Relaxed structures from a DFT study of NbCl5 adsorbed on amorphous Al2O3 with 7.2 OH per nm²

They can include metastable forms and reference structures, such as a clean host or a free molecule. Learned potentials proposed many of the starting structures, and made any amorphous part.

A slab (Al36Cl5H14NbO61), relaxed in r2SCAN+rVV10 with the first 52 atoms held:
117
Lattice="10.3634 0 0 -0.0736 10.699 0 0 0 33" pbc="T T F"
H 0.559 4.656 5
H 9.607 0.713 5.199
H 5.632 10.403 5.731
O 0.467 5.129 5.829
O 9.748 10.666 5.761
H 9.216 6.821 6.071
O 5.081 10.394 6.52
H 5.85 3.325 6.611
H 1.074 0.032 6.696
O 8.667 6.339 6.703
O 9.895 2.857 6.856
O 7.309 9.059 6.923
O 7.394 1.112 7.008
O 5.21 2.731 7.013
O 2.407 3.369 7.13
Al 9.449 4.684 7.081
Al 1.776 5.05 7.104
O 2.843 6.349 7.106
Al 8.641 10.293 7.097
O 1.708 0.529 7.281
Al 1.059 2.227 7.485
Al 5.694 1.061 7.626
O 7.882 4.029 7.639
O 9.609 8.793 7.656
Al 5.698 9.097 7.78
Al 8.473 2.212 7.85
Al 8.071 7.673 7.858
O 3.776 9.044 8.201
Al 3.864 3.176 8.336
O 0.419 4.942 8.326
O 9.387 0.712 8.424
Al 3.141 7.388 8.432
O 4.031 1.361 8.509
O 6.329 7.542 8.528
Al 2.936 10.63 8.5
O 5.972 10.427 8.972
Al 6.879 4.149 9.114
O 0.801 2.328 9.245
O 5.134 4.168 9.174
Al 10.305 8.272 9.16
O 1.593 7.613 9.329
O 9.011 7.104 9.36
O 7.605 2.534 9.503
O 2.728 4.054 9.619
Al 0.226 0.58 9.739
O 4.096 6.629 9.674
Al 0.954 4.024 9.782
O 1.936 10.629 9.955
O 7.274 5.504 10.122
Al 5.875 6.843 10.183
O 9.971 9.604 10.252
Al 4.009 4.947 10.604
Al 5.882 10.113 10.638
Al 8.889 5.929 10.702
O 10.063 4.553 10.955
Al 8.012 1.817 11.093
Al 1.997 7.271 11.081
O 9.741 1.322 11.22
O 6.377 8.449 11.196
O 4.385 10.534 11.499
O 6.875 0.553 11.574
O 2.491 5.66 11.579
O 5.236 5.974 11.618
O 0.292 7.437 11.679
Al 2.549 10.417 11.68
O 4.511 3.571 11.775
Al 10.098 9.133 11.895
O 2.738 8.548 12.056
O 7.619 3.121 12.175
O 2.317 1.427 12.335
O 8.626 5.933 12.509
O 0.878 10.231 12.538
Al 0.387 1.209 12.738
Al 3.497 2.59 12.849
Al 6.009 3.336 12.789
Al 9.694 4.37 12.82
Al 7.08 8.514 12.88
Al 5.384 0.24 13.018
O 8.831 8.611 12.955
O 0.325 2.927 13.328
Al 2.281 5.361 13.322
Al 5.146 6.144 13.319
O 5.074 1.902 13.494
O 0.563 5.526 13.542
Al 9.977 7.054 13.464
H 1.253 3.253 13.662
O 2.652 3.756 13.815
O 6.497 7.152 13.808
O 6.643 10.001 13.783
O 9.379 0.955 13.949
O 6.054 4.723 13.917
O 3.511 6.594 13.886
Al 2.858 8.351 13.894
O 3.949 9.896 13.925
Al 7.655 5.64 14.097
O 1.033 8.051 14.221
O 8.655 4.142 14.331
Al 8.039 10.663 14.699
Al 9.117 2.527 14.911
O 8.871 6.753 14.934
H 4.064 10.119 14.866
H 0.839 8.239 15.153
H 8.589 7.601 15.347
O 7.579 1.561 15.398
O 3.106 8.366 15.786
O 8.479 9.384 15.772
Cl 1.71 0.226 15.869
H 6.979 1.72 16.129
H 3.492 7.531 16.074
O 10.048 2.549 16.341
H 9.075 9.534 16.511
H 0.226 3.293 16.598
Cl 4.798 0.038 16.966
Nb 2.684 9.582 17.472
Cl 0.667 8.354 17.672
Cl 3.87 7.91 18.577
Cl 2.333 0.174 19.3

A slab (Al36Cl5H14NbO61), relaxed in r2SCAN+rVV10 with the first 52 atoms held:
117
Lattice="10.3634 0 0 -0.0736 10.699 0 0 0 33" pbc="T T F"
H 0.559 4.656 5
H 9.607 0.713 5.199
H 5.632 10.403 5.731
O 0.467 5.129 5.829
O 9.748 10.666 5.761
H 9.216 6.821 6.071
O 5.081 10.394 6.52
H 5.85 3.325 6.611
H 1.074 0.032 6.696
O 8.667 6.339 6.703
O 9.895 2.857 6.856
O 7.309 9.059 6.923
O 7.394 1.112 7.008
O 5.21 2.731 7.013
O 2.407 3.369 7.13
Al 9.449 4.684 7.081
Al 1.776 5.05 7.104
O 2.843 6.349 7.106
Al 8.641 10.293 7.097
O 1.708 0.529 7.281
Al 1.059 2.227 7.485
Al 5.694 1.061 7.626
O 7.882 4.029 7.639
O 9.609 8.793 7.656
Al 5.698 9.097 7.78
Al 8.473 2.212 7.85
Al 8.071 7.673 7.858
O 3.776 9.044 8.201
Al 3.864 3.176 8.336
O 0.419 4.942 8.326
O 9.387 0.712 8.424
Al 3.141 7.388 8.432
O 4.031 1.361 8.509
O 6.329 7.542 8.528
Al 2.936 10.63 8.5
O 5.972 10.427 8.972
Al 6.879 4.149 9.114
O 0.801 2.328 9.245
O 5.134 4.168 9.174
Al 10.305 8.272 9.16
O 1.593 7.613 9.329
O 9.011 7.104 9.36
O 7.605 2.534 9.503
O 2.728 4.054 9.619
Al 0.226 0.58 9.739
O 4.096 6.629 9.674
Al 0.954 4.024 9.782
O 1.936 10.629 9.955
O 7.274 5.504 10.122
Al 5.875 6.843 10.183
O 9.971 9.604 10.252
Al 4.009 4.947 10.604
Al 5.878 10.121 10.639
Al 8.894 5.933 10.704
O 10.066 4.556 10.957
Al 8.012 1.808 11.091
Al 1.991 7.282 11.08
O 9.733 1.306 11.215
O 6.364 8.451 11.191
O 4.382 10.554 11.494
O 6.881 0.545 11.578
O 2.471 5.654 11.562
O 5.235 5.97 11.617
O 0.282 7.435 11.676
Al 2.548 10.399 11.686
O 4.494 3.593 11.798
Al 10.102 9.141 11.903
O 2.751 8.533 12.063
O 7.614 3.094 12.203
O 2.288 1.454 12.27
O 8.623 5.935 12.51
O 0.895 10.237 12.53
Al 0.394 1.222 12.733
Al 3.509 2.535 12.788
Al 6.008 3.346 12.801
Al 9.698 4.364 12.825
Al 7.07 8.52 12.867
Al 5.356 0.23 13.039
O 8.819 8.621 12.956
Al 2.251 5.412 13.295
Al 5.133 6.157 13.319
O 0.156 2.881 13.371
O 5.067 1.911 13.492
Al 9.956 7.059 13.47
O 0.551 5.523 13.561
O 2.606 3.734 13.767
O 6.491 7.158 13.792
O 6.619 9.994 13.789
H 1.698 3.348 13.933
O 6.032 4.73 13.921
O 3.494 6.559 13.869
Al 2.859 8.349 13.943
O 3.884 9.999 13.891
O 9.429 0.817 13.98
Al 7.636 5.656 14.093
O 0.993 8.055 14.184
O 8.62 4.176 14.358
Al 9.164 2.503 14.673
Al 8.031 10.616 14.706
O 8.851 6.76 14.943
H 3.864 10.12 14.858
H 0.857 8.373 15.087
O 7.645 1.578 15.339
H 8.564 7.609 15.354
Cl 2.04 1.161 15.616
O 3.066 8.589 15.684
O 8.386 9.337 15.816
H 6.992 1.865 15.979
O 10.033 2.905 16.236
H 9.933 3.867 16.306
H 3.038 7.859 16.301
H 8.896 9.555 16.602
Cl 2.26 4.271 16.91
Nb 1.197 2.27 17.562
Cl 10.217 0.376 17.957
Cl 2.951 1.566 18.849
Cl 0.068 3.412 19.232

A slab (Al36Cl5H14NbO61), relaxed in r2SCAN+rVV10 with the first 52 atoms held:
117
Lattice="10.3634 0 0 -0.0736 10.699 0 0 0 33" pbc="T T F"
H 0.559 4.656 5
H 9.607 0.713 5.199
H 5.632 10.403 5.731
O 0.467 5.129 5.829
O 9.748 10.666 5.761
H 9.216 6.821 6.071
O 5.081 10.394 6.52
H 5.85 3.325 6.611
H 1.074 0.032 6.696
O 8.667 6.339 6.703
O 9.895 2.857 6.856
O 7.309 9.059 6.923
O 7.394 1.112 7.008
O 5.21 2.731 7.013
O 2.407 3.369 7.13
Al 9.449 4.684 7.081
Al 1.776 5.05 7.104
O 2.843 6.349 7.106
Al 8.641 10.293 7.097
O 1.708 0.529 7.281
Al 1.059 2.227 7.485
Al 5.694 1.061 7.626
O 7.882 4.029 7.639
O 9.609 8.793 7.656
Al 5.698 9.097 7.78
Al 8.473 2.212 7.85
Al 8.071 7.673 7.858
O 3.776 9.044 8.201
Al 3.864 3.176 8.336
O 0.419 4.942 8.326
O 9.387 0.712 8.424
Al 3.141 7.388 8.432
O 4.031 1.361 8.509
O 6.329 7.542 8.528
Al 2.936 10.63 8.5
O 5.972 10.427 8.972
Al 6.879 4.149 9.114
O 0.801 2.328 9.245
O 5.134 4.168 9.174
Al 10.305 8.272 9.16
O 1.593 7.613 9.329
O 9.011 7.104 9.36
O 7.605 2.534 9.503
O 2.728 4.054 9.619
Al 0.226 0.58 9.739
O 4.096 6.629 9.674
Al 0.954 4.024 9.782
O 1.936 10.629 9.955
O 7.274 5.504 10.122
Al 5.875 6.843 10.183
O 9.971 9.604 10.252
Al 4.009 4.947 10.604
Al 5.878 10.12 10.639
Al 8.893 5.933 10.703
O 10.066 4.556 10.957
Al 8.013 1.808 11.091
Al 1.992 7.282 11.08
O 9.733 1.306 11.216
O 6.365 8.452 11.192
O 4.383 10.553 11.495
O 6.88 0.545 11.579
O 2.471 5.655 11.562
O 5.235 5.97 11.617
O 0.283 7.436 11.677
Al 2.549 10.398 11.686
O 4.495 3.593 11.798
Al 10.102 9.141 11.903
O 2.752 8.533 12.064
O 7.615 3.096 12.201
O 2.29 1.454 12.268
O 8.623 5.935 12.51
O 0.895 10.236 12.531
Al 0.396 1.222 12.733
Al 3.51 2.536 12.79
Al 6.008 3.346 12.801
Al 9.698 4.364 12.824
Al 7.071 8.521 12.869
Al 5.36 0.231 13.039
O 8.821 8.62 12.957
Al 2.253 5.411 13.295
Al 5.134 6.157 13.319
O 0.162 2.882 13.372
O 5.068 1.911 13.493
Al 9.957 7.059 13.47
O 0.552 5.523 13.56
O 2.601 3.732 13.763
O 6.492 7.158 13.794
O 6.623 9.996 13.793
H 1.686 3.348 13.914
O 6.033 4.731 13.921
O 3.496 6.556 13.87
Al 2.86 8.349 13.943
O 3.888 9.997 13.892
O 9.429 0.821 13.98
Al 7.637 5.656 14.092
O 0.995 8.053 14.186
O 8.621 4.175 14.357
Al 9.169 2.505 14.677
Al 8.036 10.618 14.711
O 8.853 6.758 14.944
H 3.873 10.115 14.86
H 0.855 8.369 15.089
O 7.654 1.579 15.35
H 8.568 7.607 15.355
Cl 2.031 1.149 15.611
O 3.075 8.581 15.685
O 8.4 9.339 15.818
H 7.014 1.863 16.005
O 10.044 2.907 16.238
H 9.943 3.867 16.316
H 3.05 7.843 16.292
H 8.904 9.555 16.608
Cl 2.287 4.256 16.911
Nb 1.209 2.263 17.561
Cl 10.224 0.374 17.968
Cl 2.962 1.551 18.844
Cl 0.084 3.413 19.23

A slab (Al36Cl5H14NbO61), relaxed in r2SCAN+rVV10 with the first 52 atoms held:
117
Lattice="10.3634 0 0 -0.0736 10.699 0 0 0 33" pbc="T T F"
H 0.559 4.656 5
H 9.607 0.713 5.199
H 5.632 10.403 5.731
O 0.467 5.129 5.829
O 9.748 10.666 5.761
H 9.216 6.821 6.071
O 5.081 10.394 6.52
H 5.85 3.325 6.611
H 1.074 0.032 6.696
O 8.667 6.339 6.703
O 9.895 2.857 6.856
O 7.309 9.059 6.923
O 7.394 1.112 7.008
O 5.21 2.731 7.013
O 2.407 3.369 7.13
Al 9.449 4.684 7.081
Al 1.776 5.05 7.104
O 2.843 6.349 7.106
Al 8.641 10.293 7.097
O 1.708 0.529 7.281
Al 1.059 2.227 7.485
Al 5.694 1.061 7.626
O 7.882 4.029 7.639
O 9.609 8.793 7.656
Al 5.698 9.097 7.78
Al 8.473 2.212 7.85
Al 8.071 7.673 7.858
O 3.776 9.044 8.201
Al 3.864 3.176 8.336
O 0.419 4.942 8.326
O 9.387 0.712 8.424
Al 3.141 7.388 8.432
O 4.031 1.361 8.509
O 6.329 7.542 8.528
Al 2.936 10.63 8.5
O 5.972 10.427 8.972
Al 6.879 4.149 9.114
O 0.801 2.328 9.245
O 5.134 4.168 9.174
Al 10.305 8.272 9.16
O 1.593 7.613 9.329
O 9.011 7.104 9.36
O 7.605 2.534 9.503
O 2.728 4.054 9.619
Al 0.226 0.58 9.739
O 4.096 6.629 9.674
Al 0.954 4.024 9.782
O 1.936 10.629 9.955
O 7.274 5.504 10.122
Al 5.875 6.843 10.183
O 9.971 9.604 10.252
Al 4.009 4.947 10.604
Al 5.882 10.113 10.638
Al 8.889 5.929 10.701
O 10.063 4.553 10.954
Al 8.012 1.817 11.092
Al 1.997 7.271 11.081
O 9.741 1.321 11.22
O 6.377 8.449 11.196
O 4.386 10.534 11.499
O 6.875 0.553 11.574
O 2.491 5.66 11.579
O 5.236 5.974 11.618
O 0.292 7.437 11.679
Al 2.549 10.416 11.68
O 4.512 3.571 11.775
Al 10.098 9.133 11.894
O 2.738 8.547 12.057
O 7.619 3.121 12.175
O 2.317 1.427 12.335
O 8.626 5.933 12.509
O 0.879 10.231 12.538
Al 0.388 1.21 12.738
Al 3.498 2.589 12.849
Al 6.009 3.336 12.789
Al 9.694 4.371 12.819
Al 7.081 8.514 12.88
Al 5.385 0.239 13.018
O 8.831 8.611 12.955
O 0.325 2.928 13.327
Al 2.282 5.361 13.322
Al 5.147 6.144 13.319
O 5.074 1.902 13.494
O 0.564 5.526 13.542
Al 9.978 7.055 13.464
H 1.254 3.253 13.662
O 2.652 3.755 13.815
O 6.498 7.152 13.807
O 6.645 10.001 13.783
O 6.055 4.723 13.917
O 3.512 6.593 13.886
Al 2.859 8.35 13.894
O 3.954 9.892 13.926
O 9.381 0.954 13.95
Al 7.656 5.64 14.096
O 1.033 8.052 14.222
O 8.656 4.143 14.33
Al 8.04 10.664 14.699
Al 9.119 2.528 14.909
O 8.872 6.753 14.934
H 4.075 10.11 14.868
H 0.839 8.24 15.153
H 8.591 7.601 15.347
O 7.579 1.562 15.396
O 3.107 8.363 15.786
O 8.481 9.386 15.773
Cl 1.722 0.231 15.875
H 6.976 1.724 16.124
H 3.494 7.528 16.072
O 10.05 2.553 16.34
H 9.078 9.536 16.51
H 0.213 3.306 16.602
Cl 4.811 0.024 16.97
Nb 2.69 9.578 17.475
Cl 0.667 8.359 17.671
Cl 3.867 7.897 18.576
Cl 2.35 0.168 19.307
